Relaxed surfaces of Rb2Mg3Mo6O16 (P-3m1)

Miller indices refer to the conventional cell with roughly a = 5.8 Å, c = 12.1 Å. A slab's termination, or an adsorbate's site, needn't be the most stable one. Unless it was free, the lattice is the bulk crystal's, which may come from another functional.

A (0001) slab (3 Mg, 6 Mo, 16 O and 2 Rb atoms), relaxed in r2SCAN:
27
Lattice="5.8101 0 0 -2.9051 5.0317 0 0 0 27.6343" pbc="T T F"
Rb 0 3.354 8.157
O 2.905 0.062 10.052
O 1.506 2.485 10.052
O 4.304 2.485 10.052
O 0 0 10.227
Mo 1.633 0.943 11.216
Mo 4.177 0.943 11.216
Mo 2.905 3.146 11.216
O 0 1.533 12.395
O -1.578 4.265 12.395
O 1.578 4.265 12.395
O 2.905 1.677 12.683
Mg 0 3.354 12.999
Mg 0 0 13.817
Mg 2.905 1.677 14.635
O 0 3.354 14.951
O 1.327 0.766 15.239
O 4.483 0.766 15.239
O 2.905 3.499 15.239
Mo 0 1.886 16.418
Mo -1.272 4.089 16.418
Mo 1.272 4.089 16.418
O 0 0 17.407
O -1.399 2.547 17.582
O 1.399 2.547 17.582
O 0 4.97 17.582
Rb 2.905 1.677 19.478

A (10-12) slab (15 Mg, 30 Mo, 80 O and 10 Rb atoms), relaxed in r2SCAN:
135
Lattice="5.8101 0 0 0 15.6758 0 0 0 36.2929" pbc="T T F"
O 0 3.921 7.6
Rb 0 1.294 7.716
O 2.905 3.811 8.233
Mo 1.225 5.182 8.455
Mo 4.585 5.182 8.455
O 2.905 6.373 8.599
O 0 6.796 8.627
O 1.485 1.735 9.893
O 4.326 1.735 9.893
Mg 0 8.46 10.02
Mo 2.905 2.997 10.218
O 1.597 4.66 10.294
O 4.213 4.66 10.294
O 1.442 10.111 10.334
O 4.368 10.111 10.334
Mg 2.905 6.287 10.639
O 1.54 7.676 11.045
O 4.27 7.676 11.045
Mo 2.905 9.351 11.008
Mg 0 4.449 11.331
Rb 2.905 13.167 11.441
O 2.905 0.047 11.68
Mo 1.633 1.493 11.833
Mo 4.177 1.493 11.833
O 0 0.123 11.893
O 0 2.757 12.205
O 2.905 3.07 12.277
O 0 5.842 12.634
O 2.905 6.156 12.719
Rb 0 11.552 12.668
Mo 1.267 7.415 13.027
Mo 4.543 7.415 13.027
O 2.905 8.799 12.972
O 0 8.898 13.103
Mg 2.905 4.485 13.634
O 1.397 13.932 13.707
O 4.413 13.932 13.707
O 1.336 1.215 13.89
O 4.474 1.215 13.89
Mo 0 15.27 13.965
Mg 0 2.771 14.309
O 1.323 4.324 14.696
O 4.487 4.324 14.696
Mo 0 5.97 14.688
Mg 2.905 1.079 14.994
O 1.387 7.285 14.971
O 4.423 7.285 14.971
O 0 12.391 15.569
Rb 0 9.688 15.708
Mo 1.276 13.851 15.654
Mo 4.535 13.851 15.654
O 2.905 12.51 15.783
O 2.905 15.121 15.991
O 0 15.447 16.032
O 2.905 2.483 16.347
O 0 2.803 16.414
Mo 1.632 4.075 16.749
Mo 4.178 4.075 16.749
O 0 5.427 16.721
O 2.905 5.539 16.82
Rb 2.905 8.368 16.849
Mg 0 1.168 17.416
O 1.516 10.747 17.617
O 4.294 10.747 17.617
O 1.559 13.674 17.751
O 4.252 13.674 17.751
Mo 2.905 12.073 17.866
Mg 2.905 15.2 18.146
Mo 2.905 2.652 18.427
O 1.559 1.051 18.542
O 4.252 1.051 18.542
O 1.516 3.978 18.675
O 4.294 3.978 18.675
Mg 0 13.557 18.877
Rb 2.905 6.357 19.444
O 2.905 9.186 19.473
Mo 1.632 10.65 19.543
Mo 4.178 10.65 19.543
O 0 9.298 19.572
O 0 11.922 19.879
O 2.905 12.242 19.946
O 0 14.954 20.261
O 2.905 15.28 20.302
O 2.905 2.215 20.51
Mo 1.276 0.874 20.638
Mo 4.535 0.874 20.638
Rb 0 5.037 20.585
O 0 2.334 20.724
O 1.387 7.44 21.322
O 4.423 7.44 21.322
Mg 2.905 13.646 21.299
Mo 0 8.755 21.605
O 1.323 10.401 21.597
O 4.487 10.401 21.597
Mg 0 11.954 21.984
Mo 0 15.131 22.328
O 1.336 13.51 22.403
O 4.474 13.51 22.403
O 1.397 0.793 22.585
O 4.413 0.793 22.585
Mg 2.905 10.24 22.659
O 0 5.827 23.19
O 2.905 5.926 23.321
Mo 1.267 7.31 23.266
Mo 4.543 7.31 23.266
Rb 0 3.173 23.625
O 2.905 8.569 23.574
O 0 8.883 23.659
O 2.905 11.655 24.016
O 0 11.968 24.087
O 0 14.602 24.4
Mo 1.633 13.232 24.46
Mo 4.177 13.232 24.46
O 2.905 14.678 24.612
Rb 2.905 1.558 24.852
Mg 0 10.276 24.962
O 1.54 7.049 25.248
O 4.27 7.049 25.248
Mo 2.905 5.374 25.284
Mg 2.905 8.438 25.654
O 1.442 4.614 25.959
O 4.368 4.614 25.959
O 1.597 10.065 25.999
O 4.213 10.065 25.999
Mo 2.905 11.728 26.075
Mg 0 6.265 26.273
O 1.485 12.99 26.4
O 4.326 12.99 26.4
O 0 7.929 27.666
O 2.905 8.352 27.694
Mo 1.225 9.543 27.838
Mo 4.585 9.543 27.838
O 2.905 10.914 28.06
Rb 0 13.43 28.577
O 0 10.804 28.693

A (10-11) slab (9 Mg, 18 Mo, 48 O and 6 Rb atoms), relaxed in r2SCAN:
81
Lattice="5.8101 0 0 2.9051 13.0298 0 0 0 29.1522" pbc="T T F"
O 5.81 6.303 7.779
O 2.905 8.932 8.049
O 5.81 9.349 7.952
Mo 4.585 7.754 8.235
Mo 7.035 7.754 8.235
O 2.905 6.365 8.429
Rb 5.81 3.809 8.505
O 4.37 12.942 8.617
O 7.25 12.942 8.617
Mg 5.81 11.315 8.806
Mo 2.905 12.442 9.488
Mg 2.905 9.414 10.039
O 4.273 10.85 10.032
O 7.347 10.85 10.032
O 4.217 7.768 10.15
O 7.403 7.768 10.15
Rb 2.905 2.041 10.287
O 1.499 4.828 10.61
O 4.311 4.828 10.61
Mo 2.905 6.164 10.552
Mg 5.81 7.907 11.203
O 2.905 12.507 11.522
O 5.81 12.632 11.59
Mo 4.542 11.203 11.997
Mo 7.078 11.203 11.997
O 5.81 9.582 12.122
O 2.905 9.909 12.086
Mo 1.632 5.214 12.54
Mo 4.179 5.214 12.54
O 5.81 6.537 12.524
O 2.905 6.855 12.501
O 2.905 3.772 12.806
O 5.81 3.951 12.991
Mg 2.905 8.586 13.461
Rb 2.905 1.191 13.753
O 4.425 11.687 13.884
O 7.195 11.687 13.884
Mo 5.81 10.351 14.034
O 1.343 5.597 14.586
O 4.468 5.597 14.586
Mg 5.81 7.2 14.576
O 4.468 8.804 14.566
O 7.153 8.804 14.566
Mo 5.81 4.049 15.119
O 1.385 2.714 15.268
O 4.425 2.714 15.268
Rb 5.81 0.18 15.4
Mg 2.905 5.815 15.692
O 5.81 10.45 16.161
O 2.905 10.629 16.346
O 5.81 7.864 16.628
Mo 4.179 9.187 16.612
Mo 7.442 9.187 16.612
O 2.905 7.546 16.651
O 5.81 4.819 17.03
O 2.905 4.492 17.067
Mo 1.268 3.198 17.156
Mo 4.542 3.198 17.156
O 5.81 1.769 17.562
O 2.905 1.894 17.63
Mg 5.81 6.494 17.949
O 4.311 9.573 18.542
O 7.309 9.573 18.542
Mo 2.905 8.237 18.601
Rb 2.905 12.36 18.865
O 1.593 6.633 19.002
O 4.217 6.633 19.002
O 1.537 3.551 19.12
O 4.273 3.551 19.12
Mg 2.905 4.987 19.113
Mo 2.905 1.959 19.664
Mg 5.81 3.086 20.346
O 1.44 1.459 20.536
O 4.37 1.459 20.536
Rb 5.81 10.592 20.647
O 2.905 8.036 20.723
Mo 4.585 6.647 20.917
Mo 7.035 6.647 20.917
O 2.905 5.469 21.104
O 5.81 5.052 21.2
O 5.81 8.098 21.374

A (20-21) slab (15 Mg, 30 Mo, 80 O and 10 Rb atoms), relaxed in r2SCAN with the first 47 atoms held:
135
Lattice="5.8101 0 0 2.9051 24.559 0 0 0 28.232" pbc="T T F"
O 1.577 12.281 11.976
O 4.233 12.281 11.976
Rb 5.81 16.819 11.996
Mg 2.905 10.733 12.435
Rb 5.81 4.647 12.875
O 1.577 9.185 12.895
O 4.233 9.185 12.895
O 5.81 21.732 13.024
O 2.905 21.42 13.106
O 1.395 2.156 13.176
O 4.415 2.156 13.176
O 2.905 14.235 13.168
O 5.81 14.415 13.274
Mo 4.538 20.146 13.443
Mo 7.083 20.146 13.443
Mg 5.81 23.642 13.424
Mo 5.81 0.869 13.585
Mo 2.905 7.802 13.748
Mg 5.81 9.589 13.909
Mo 4.538 13.085 13.891
Mo 7.083 13.085 13.891
O 5.81 18.816 14.06
O 1.51 6.516 14.157
O 4.3 6.516 14.157
O 2.905 11.81 14.227
O 2.905 18.996 14.165
O 5.81 11.499 14.309
O 4.233 24.046 14.439
O 7.387 24.046 14.439
Rb 2.905 4.024 14.458
Mg 2.905 22.497 14.898
Rb 5.81 16.411 15.337
O 4.233 20.949 15.357
O 7.387 20.949 15.357
O 2.905 8.937 15.487
O 5.81 1.44 15.631
O 5.81 8.625 15.568
O 4.415 13.92 15.639
O 7.205 13.92 15.639
O 2.905 1.62 15.736
Mo 1.632 7.351 15.905
Mo 4.178 7.351 15.905
Mg 2.905 10.847 15.886
Mo 5.81 12.633 16.048
Mo 2.905 19.566 16.21
Mo 1.632 0.29 16.353
Mo 4.178 0.29 16.353
O 1.393 1.887 7.623
Rb 3.315 6.628 7.628
O 4.283 9.238 8.033
O 2.924 14.909 8.02
O 2.929 23.017 7.96
O 1.242 10.395 8.189
O 5.838 22.664 8.168
Mg 0.122 0.418 8.335
O 3.438 3.748 8.359
O 5.841 15.19 8.532
O 2.939 20.055 8.627
Mo 2.795 2.153 8.73
Mo 4.163 21.562 8.676
Mo 7.513 21.558 8.67
Mo 5.965 9.113 8.812
O 1.165 7.545 8.912
Mg 3.021 10.529 8.925
Rb 6.161 4.69 9.144
Mo 4.3 14.139 9.142
Mo 7.367 14.092 9.129
O 5.838 20.293 9.186
O 2.985 12.512 9.341
O 5.81 12.829 9.268
O 4.238 0.746 9.398
Rb 2.849 17.619 9.634
O 1.538 0.495 9.66
Mg 5.873 23.726 9.909
O 4.527 22.088 10.504
O 7.139 22.103 10.496
O 2.914 9.588 10.62
O 5.801 9.957 10.639
O 2.868 2.478 10.74
O 4.223 15.138 10.688
O 7.389 15.089 10.679
O 5.809 2.686 10.819
Mo 1.243 8.315 10.962
Mg 5.824 11.857 10.954
Mo 4.572 8.314 11.123
Mo 2.92 13.64 11.14
O 5.699 6.81 11.24
Mo 5.818 20.614 11.288
Mo 1.248 1.32 11.426
Mo 4.527 1.346 11.431
Mg 2.926 22.44 11.498
O 4.405 19.35 11.644
O 2.917 7.185 11.704
O 7.229 19.349 11.65
O 2.947 0.062 11.776
O 8.685 24.316 11.845
O 2.906 6.001 16.522
Mg 5.787 21.18 16.482
O 5.837 6.205 16.599
O 7.549 18.071 16.673
O 2.895 23.579 16.727
O 7.102 11.183 16.844
O 4.568 18.922 16.827
O 5.8 23.214 16.752
O 4.509 11.154 16.857
Mg 5.767 9.527 17.439
O 1.375 8.179 17.679
Rb 3.114 15.601 17.721
Rb 2.95 3.705 17.922
O 4.485 7.949 17.941
O 3.043 20.657 17.998
O 1.547 1.122 18.121
O 4.274 1.089 18.143
O 5.788 12.978 18.15
Mo 7.53 19.059 18.298
O 6.143 20.475 18.324
Mo 5.796 24.281 18.446
Mg 2.829 22.619 18.459
Mo 5.94 6.548 18.618
Mo 1.657 11.703 18.676
Mo 4.121 11.707 18.687
O 2.878 13.211 18.711
Mo 4.336 19.159 18.842
O 5.768 17.995 18.892
O 5.309 4.953 19.011
Mg 2.787 8.28 19.006
O 5.8 10.597 19.177
O 4.443 23.169 19.332
O 2.893 10.239 19.372
O 2.886 17.996 19.439
O 7.028 23.07 19.419
O 1.479 6.873 19.764
Mg 5.641 21.727 19.789
Rb 5.805 2.298 19.961
O 4.46 20.227 20.278

A (20-21) slab (15 Mg, 30 Mo, 80 O and 10 Rb atoms), relaxed in r2SCAN with the first 48 atoms held:
135
Lattice="5.8101 0 0 2.9051 24.559 0 0 0 27.7729" pbc="T T F"
Mo 2.905 1.9 11.563
Mg 2.905 10.62 11.887
Mo 4.178 14.115 11.868
Mo 7.443 14.115 11.868
O 2.905 19.847 12.037
O 1.395 7.547 12.134
O 4.415 7.547 12.134
O 5.81 20.027 12.142
O 5.81 12.841 12.204
O 2.905 12.529 12.286
O 1.577 0.517 12.416
O 4.233 0.517 12.416
Rb 5.81 5.055 12.435
Mg 5.81 23.528 12.875
Rb 2.905 17.442 13.315
O 4.482 21.98 13.334
O 7.138 21.98 13.334
O 2.905 9.656 13.545
O 5.81 9.968 13.464
O 2.905 2.47 13.608
O 4.3 14.951 13.616
O 7.32 14.951 13.616
O 5.81 2.651 13.713
Mo 1.273 8.382 13.882
Mo 4.538 8.382 13.882
Mg 5.81 11.878 13.863
Mo 2.905 13.664 14.025
Mo 5.81 20.597 14.187
Mo 1.273 1.32 14.33
Mo 4.538 1.32 14.33
Mg 2.905 22.384 14.349
O 5.81 7.052 14.499
O 2.905 7.232 14.605
O 4.415 19.311 14.596
O 7.205 19.311 14.596
O 2.905 0.046 14.667
O 2.905 24.294 14.749
O 1.577 12.281 14.878
O 4.233 12.281 14.878
Rb 5.81 16.819 14.898
Mg 2.905 10.733 15.337
Rb 5.81 4.647 15.777
O 1.577 9.185 15.797
O 4.233 9.185 15.797
O 5.81 21.732 15.926
O 2.905 21.42 16.008
O 1.395 2.156 16.079
O 4.415 2.156 16.079
O 5.81 2.039 7.969
Rb 5.81 18.634 8.019
Mg 2.905 24.497 8.178
O 2.905 3.014 8.383
O 2.905 11.178 8.378
O 4.169 23.014 8.438
O 7.452 23.014 8.438
O 4.439 15.925 8.537
O 7.182 15.925 8.537
O 5.81 10.827 8.58
Mg 2.905 13.035 8.919
O 2.905 8.21 9.119
Mo 1.668 9.714 9.095
Mo 4.142 9.714 9.095
Mo 5.81 15.14 9.284
Mo 2.905 21.77 9.325
Mg 5.81 23.342 9.333
Mo 1.498 2.217 9.483
Mo 4.312 2.217 9.483
O 5.81 8.459 9.627
O 4.289 20.374 9.609
O 7.332 20.374 9.609
O 2.905 0.732 9.761
O 5.81 0.848 9.947
O 4.477 13.454 9.92
O 7.143 13.454 9.92
Rb 2.905 17.785 9.926
Rb 2.905 5.838 10.262
Mg 5.81 11.962 10.287
O 1.298 10.305 10.912
O 4.512 10.305 10.912
O 1.542 3.313 10.999
O 4.268 3.313 10.999
O 5.81 22.432 11.067
O 2.905 22.724 11.063
O 5.81 15.363 11.225
O 2.905 15.466 11.268
Mo 4.195 21.148 11.41
Mo 7.425 21.148 11.41
Mg 2.905 24.552 11.583
Mo 5.81 8.836 11.736
O 2.905 14.278 16.014
O 5.81 14.453 16.156
Mg 5.81 23.604 16.285
Mo 4.549 20.163 16.359
Mo 7.071 20.163 16.359
Mo 5.81 0.873 16.481
Mo 2.905 7.815 16.63
Mg 5.81 9.635 16.838
Mo 4.532 13.147 16.816
Mo 7.088 13.147 16.816
O 5.81 18.829 17.008
O 1.584 6.336 17.071
O 4.226 6.336 17.071
O 2.905 11.83 17.148
O 5.81 11.526 17.199
O 2.905 19.006 17.159
O 4.215 23.968 17.269
O 7.406 23.968 17.269
Mg 2.905 22.395 17.803
Rb 2.905 3.846 18.163
O 4.274 20.996 18.173
O 7.347 20.996 18.173
O 2.905 8.915 18.427
O 5.81 8.61 18.499
O 4.451 13.978 18.545
O 7.17 13.978 18.545
Rb 5.81 16.426 18.531
O 5.81 1.17 18.596
Mo 1.532 7.323 18.627
Mo 4.278 7.323 18.627
Mg 2.905 10.863 18.881
Mo 5.81 12.478 18.952
Mo 2.905 19.614 19.082
Mo 4.586 24.447 19.115
Mo 7.035 24.447 19.115
O 2.905 1.395 19.194
O 5.81 6.239 19.22
Mg 5.81 20.86 19.498
O 2.905 23.352 19.601
O 2.905 6.511 19.728
O 1.378 11.573 19.812
O 4.432 11.573 19.812
O 5.81 22.98 19.811
O 4.35 19.384 20.069
O 7.27 19.384 20.069
Rb 2.905 13.638 20.778

A (11-21) slab (12 Mg, 24 Mo, 64 O and 8 Rb atoms), relaxed in r2SCAN:
108
Lattice="10.0635 0 0 5.0317 12.3651 0 0 0 27.1281" pbc="T T F"
Rb 4.459 6.586 7.7
O 4.04 3.71 7.818
O 0.635 1.181 8.083
O 5.897 0.952 8.328
O 4.72 9.363 8.405
Mo 4.579 2.266 8.611
O 6.874 7.728 8.649
O 7.764 3.158 8.652
O 9.649 8.096 8.817
Mo 9.334 2.077 8.896
Mo 8.089 9.132 8.9
O 11.58 10.355 9.099
Mg 13.436 10.773 9.055
O 6.939 10.66 9.227
Mg 1.728 0.222 9.43
Mg 10.236 11.738 9.428
O 8.495 0.399 9.575
O 3.546 0.902 9.718
O 12.557 7.774 9.8
Mo 5.758 9.06 9.83
Mo 6.989 1.855 9.997
Rb 8.124 5.684 10.1
Mo 10.989 8.837 10.248
O 9.281 10.126 10.229
O 10.096 3.059 10.259
O 5.15 2.872 10.399
Rb 12.005 5.085 10.417
O 4.138 10.138 10.711
O 5.831 0.449 11.017
O 5.054 7.665 11.081
O 0.865 0.382 11.228
O 10.13 7.318 11.225
Mo 9.192 1.529 11.273
Mo 13.174 8.556 11.489
O 7.634 2.677 11.583
Mo 4.138 1.508 11.683
O 2.587 2.673 11.787
O 6.506 9.667 11.792
O 11.689 9.902 11.904
Mg 8.337 10.247 11.91
Mg 5.049 11.046 12.228
Mg 11.791 11.796 12.354
O 8.565 0.055 12.527
O 12.557 7.003 12.522
O 8.415 12.125 12.491
O 7.519 7.013 12.595
Mo 10.99 8.135 12.702
Mo 1.91 1.182 12.848
Mo 5.977 8.126 13.018
O 10.091 2.127 13.054
O 4.237 9.269 13.123
O 4.974 2.321 13.204
O 9.261 9.237 13.289
Rb 6.845 4.368 13.413
Rb 3.218 4.584 13.715
O 5.834 12.081 13.839
O 5.089 6.632 13.924
O 10.858 12.049 14.005
Mo 4.086 0.827 14.11
O 10.036 6.826 14.074
Mo 8.154 7.771 14.28
Mo 9.137 0.818 14.426
O 2.545 1.939 14.533
O 7.57 1.949 14.606
O 11.562 8.897 14.601
O 6.68 9.192 14.637
Mg 13.367 9.522 14.774
Mg 10.046 10.272 14.901
Mg 6.758 11.071 15.218
O 13.47 11.415 15.224
O 7.477 6.279 15.341
O 8.589 11.651 15.336
Mo 5.925 7.444 15.445
O 12.493 6.275 15.545
Mo 6.953 0.397 15.639
O 9.997 1.635 15.904
Mo 10.935 7.424 15.855
O 9.199 8.571 15.9
O 5.009 1.287 16.047
O 4.233 8.503 16.112
O 10.957 11.179 16.417
Rb 8.122 3.868 16.712
O 4.913 6.081 16.729
Mo 9.138 0.116 16.88
O 10.031 5.893 16.869
O 5.814 11.192 16.899
Rb 1.939 3.268 17.028
Mo 3.075 7.097 17.132
O 7.569 1.178 17.328
Mo 9.337 12.258 17.298
O 6.518 8.051 17.41
O 11.632 8.554 17.553
Mg 8.336 8.73 17.698
Mg 4.859 9.579 17.701
O 8.156 10.658 17.901
O 13.579 10.963 18.029
Mg 11.723 10.545 18.073
Mo 10.793 6.876 18.232
Mo 7.006 12.186 18.228
O 0.414 0.856 18.311
O 3.189 1.225 18.479
O 12.363 5.794 18.476
Mo 5.484 6.686 18.517
O 10.375 11.955 18.723
O 4.166 8.001 18.8
O 9.428 7.772 19.045
O 6.024 5.243 19.31
Rb 5.604 2.366 19.428

A (10-13) slab (12 Mg, 24 Mo, 64 O and 8 Rb atoms), relaxed in r2SCAN with the first 58 atoms held:
108
Lattice="5.8101 0 0 2.9051 19.2956 0 0 0 32.393" pbc="T T F"
O 4.415 11.832 12.861
O 7.205 11.832 12.861
O 4.415 18.5 13.264
O 7.205 18.5 13.264
O 2.905 6.88 13.426
O 5.81 7.172 13.562
Mo 2.905 0.456 13.77
O 1.577 2.065 13.995
O 4.233 2.065 13.995
Mo 1.632 8.368 14.116
Mo 4.178 8.368 14.116
Mg 5.81 5.372 14.225
Rb 5.81 13.943 14.218
O 5.81 9.715 14.294
O 2.905 9.786 14.49
Mg 2.905 3.55 14.629
O 5.81 16.61 14.769
Mg 5.81 1.728 15.034
Rb 2.905 12.453 15.04
O 2.905 16.681 14.965
Mo 4.538 18.027 15.143
Mo 7.083 18.027 15.143
O 1.577 5.035 15.264
O 4.233 5.035 15.264
Mo 2.905 6.644 15.489
O 2.905 19.223 15.697
O 2.905 0.22 15.832
O 1.51 7.896 15.995
O 4.3 7.896 15.995
O 4.3 14.564 16.398
O 7.32 14.564 16.398
O 5.81 2.944 16.561
O 2.905 3.236 16.696
Mo 2.905 15.815 16.904
O 4.233 17.424 17.129
O 7.387 17.424 17.129
Mo 1.273 4.432 17.25
Mo 4.538 4.432 17.25
Mg 2.905 1.435 17.359
O 2.905 5.778 17.428
Rb 2.905 10.006 17.353
O 5.81 5.85 17.624
Mg 2.905 18.909 17.764
O 2.905 12.673 17.903
O 5.81 12.745 18.099
Rb 5.81 8.517 18.175
Mg 5.81 17.088 18.168
Mo 4.178 14.091 18.277
Mo 7.443 14.091 18.277
O 1.328 1.099 18.398
O 4.482 1.099 18.398
Mo 5.81 2.708 18.623
O 5.81 15.287 18.831
O 2.905 15.579 18.967
O 1.395 3.959 19.129
O 4.415 3.959 19.129
O 4.415 10.627 19.532
O 7.205 10.627 19.532
Rb 2.905 2.934 7.969
O 2.905 5.529 8.222
O 5.81 5.414 8.783
Mo 1.669 6.719 9.167
Mo 4.141 6.719 9.167
O 5.81 7.907 9.476
O 2.905 8.307 9.51
O 1.421 3.206 10.138
O 4.389 3.206 10.138
Mo 5.81 4.395 10.658
O 1.304 6.043 10.964
O 4.506 6.043 10.964
Mg 2.905 9.368 11.126
Rb 2.905 17.92 11.225
Mg 5.81 7.699 11.516
O 5.81 1.248 11.612
O 2.905 1.325 11.824
Mg 2.905 5.652 11.949
Mo 1.27 2.655 12.009
Mo 4.54 2.655 12.009
O 4.455 9.047 12.186
O 7.166 9.047 12.186
O 2.905 3.858 12.569
O 5.81 4.141 12.706
Mo 5.81 10.799 12.712
Mo 5.81 11.661 19.681
O 5.81 18.318 19.687
O 2.905 18.601 19.824
O 4.455 13.413 20.207
O 7.166 13.413 20.207
Mo 1.635 0.509 20.384
Mo 4.175 0.509 20.384
Mg 2.905 16.807 20.444
O 5.81 1.839 20.569
O 2.905 1.916 20.781
Mg 5.81 14.76 20.877
Rb 2.905 4.54 21.168
Mg 2.905 13.091 21.267
O 4.506 16.417 21.429
O 7.114 16.417 21.429
Mo 5.81 18.065 21.735
O 4.389 19.254 22.255
O 7.231 19.254 22.255
O 2.905 14.153 22.883
O 5.81 14.552 22.917
Mo 4.141 15.741 23.226
Mo 7.479 15.741 23.226
O 5.81 17.045 23.61
O 2.905 16.931 24.171
Rb 5.81 0.229 24.424

A (11-22) slab (15 Mg, 30 Mo, 80 O and 10 Rb atoms), relaxed in r2SCAN:
135
Lattice="10.0635 0 0 0 13.3497 0 0 0 29.4758" pbc="T T F"
O 4.882 8.732 8.121
O 9.507 7.527 8.204
Mo 8.079 8.681 8.581
O 5.401 12.77 8.582
O 9.969 2.337 8.874
Rb 8.081 5.188 8.934
O 0.661 12.86 8.946
Rb 1.857 4.367 8.982
O 1.494 9.664 8.998
Mg 3.401 9.906 8.969
O 2.474 7.006 9.133
O 7.782 0.816 9.19
O 6.93 10.086 9.186
Mo 9.498 0.791 9.498
Mo 5.923 8.246 9.491
Mo 4.226 0.224 9.674
O 2.68 1.382 9.714
Mg 0.138 10.92 9.656
Mo 0.893 7.923 9.815
Mg 6.806 11.928 9.777
O 9.279 9.129 10.141
O 3.355 11.823 10.091
O 8.672 12.08 10.345
O 0.073 6.202 10.409
O 5.077 6.572 10.42
O 4.074 9.081 10.563
Mo 1.97 13.187 10.804
Mo 3.111 7.383 10.927
O 5.094 0.902 11.159
O 10.044 0.867 11.283
O 0.877 11.637 11.443
O 6.512 8.414 11.538
O 2.495 5.636 11.61
O 1.601 8.593 11.645
O 5.85 11.547 11.591
Rb 7.083 2.853 11.708
O 7.528 5.633 11.687
Mg 8.337 8.9 11.78
Mo 4.14 12.584 11.932
Rb 3.339 3.129 12.037
Mo 0.927 6.692 12.043
Mg 5.022 9.627 12.196
Mo 9.086 12.447 12.232
Mo 5.967 6.605 12.36
O 2.627 0.424 12.459
Mg 1.715 10.299 12.543
O 7.588 0.237 12.607
O 4.251 7.697 12.718
O 8.387 10.592 12.741
O 5.129 4.915 12.915
O 9.278 7.629 12.89
O 3.503 10.93 12.862
O 10.044 5.089 13.084
Mo 6.918 11.915 13.368
Mo 8.174 5.986 13.498
O 5.048 12.809 13.797
O 10.024 12.942 13.878
O 5.795 10.299 14.002
O 1.518 7.023 14.073
O 7.508 4.284 14.173
O 6.685 7.272 14.191
O 0.796 10.173 14.232
O 2.472 4.224 14.337
Mg 3.334 7.567 14.38
Mo 9.13 11.346 14.523
Mo 5.962 5.378 14.587
Rb 1.719 1.487 14.704
Mg 0 8.292 14.738
Rb 8.344 1.747 14.772
Mo 4.101 11.207 14.889
Mo 0.933 5.238 14.953
Mg 6.73 9.017 15.095
O 7.592 12.361 15.139
O 9.267 6.412 15.243
O 3.379 9.313 15.285
O 2.556 12.301 15.303
O 8.545 9.562 15.403
O 4.268 6.286 15.474
O 0.04 3.642 15.598
O 5.016 3.775 15.679
Mo 1.889 10.599 15.977
Mo 3.145 4.669 16.108
O 0.019 11.495 16.392
O 6.56 5.654 16.614
O 0.786 8.955 16.586
O 4.935 11.67 16.561
O 1.677 5.992 16.735
O 5.813 8.887 16.758
O 2.476 2.998 16.868
Mg 8.349 6.286 16.933
O 7.436 2.811 17.017
Mo 4.097 9.979 17.116
Mo 0.978 4.137 17.244
Mg 5.042 6.957 17.28
Rb 6.724 0.105 17.439
Mo 9.136 9.893 17.433
Mo 5.924 4.001 17.543
Mg 1.726 7.685 17.696
Rb 2.98 0.382 17.768
O 8.462 7.992 17.831
O 2.535 10.952 17.789
O 4.214 5.038 17.885
O 3.552 8.17 17.938
O 7.568 10.949 17.866
O 9.187 4.947 18.033
O 0.02 2.368 18.193
O 4.97 2.333 18.317
Mo 6.952 9.201 18.549
Mo 8.094 3.397 18.672
O 5.99 7.504 18.913
O 1.391 4.505 19.131
O 4.986 10.013 19.056
O 9.991 10.382 19.066
O 0.784 7.456 19.335
O 6.708 4.762 19.384
Mg 3.257 4.657 19.699
Mo 9.17 8.662 19.661
O 7.384 1.853 19.762
Mo 5.838 3.01 19.802
Mg 9.926 5.664 19.819
Mo 0.566 2.444 19.978
Mo 4.14 8.338 19.985
O 2.281 2.419 20.286
O 3.133 6.499 20.29
O 7.59 9.578 20.343
O 9.403 3.725 20.53
Mg 6.663 6.678 20.507
O 8.57 6.92 20.477
Rb 1.982 11.396 20.541
Rb 8.207 12.217 20.494
O 0.095 0.898 20.602
O 4.663 3.814 20.893
Mo 1.984 7.904 20.895
O 0.556 9.058 21.272
O 5.182 7.852 21.355
